Relaxed crystal structures

Sr2ZnSi2O7 (P-421m), relaxed in r2SCAN+rVV10:
{"group": "P-42_1m", "cell": {"a": 7.974, "c": 5.146}, "sites": [["Sr", "4e", 0.1651, 0.6651, 0.4933], ["Zn", "2a", 0, 0, 0], ["Si", "4e", 0.3609, 0.8609, 0.0531], ["O", "2c", 0, 0.5, 0.8394], ["O", "4e", 0.3601, 0.8601, 0.7422], ["O", "8f", 0.0798, 0.1899, 0.7996]]}

Sr2Al2SiO7 (P21), relaxed in r2SCAN+rVV10:
{"group": "P2_1", "cell": {"a": 5.243, "b": 7.816, "c": 7.825, "beta": 89.63}, "sites": [["Sr", "2a", 0.0037, 0, 0.0974], ["Sr", "2a", 0.0159, 0.6784, 0.4218], ["Al", "2a", 0.4665, 0.4771, 0.607], ["Al", "2a", 0.4989, 0.3349, 0.2466], ["Si", "2a", 0.4568, 0.1927, 0.8915], ["O", "2a", 0.2071, 0.9779, 0.3881], ["O", "2a", 0.2382, 0.6935, 0.1044], ["O", "2a", 0.3125, 0.6662, 0.679], ["O", "2a", 0.3167, 0.4204, 0.4135], ["O", "2a", 0.3179, 0.2537, 0.0718], ["O", "2a", 0.3257, 0.0069, 0.8465], ["O", "2a", 0.3384, 0.3226, 0.7495]]}

Sr2Al2SiO7 (P-421m), relaxed in r2SCAN+rVV10:
{"group": "P-42_1m", "cell": {"a": 7.737, "c": 5.328}, "sites": [["Sr", "4e", 0.1579, 0.6579, 0.489], ["Si", "2a", 0, 0, 0], ["Al", "4e", 0.357, 0.857, 0.0242], ["O", "2c", 0, 0.5, 0.8341], ["O", "4e", 0.3556, 0.8556, 0.7035], ["O", "8f", 0.0856, 0.1548, 0.8305]]}
